Relaxed structures: bilayer VSe2

The layers stand free in vacuum.

One layer alone (2 Se and 1 V atoms), relaxed in r2SCAN+rVV10:
3
Lattice="3.4008 0 0 -1.7004 2.9451 0 0 0 25.92" pbc="T T F"
Se 1.7 0.982 14.499
V 0 0 16.036
Se 0 1.963 17.572
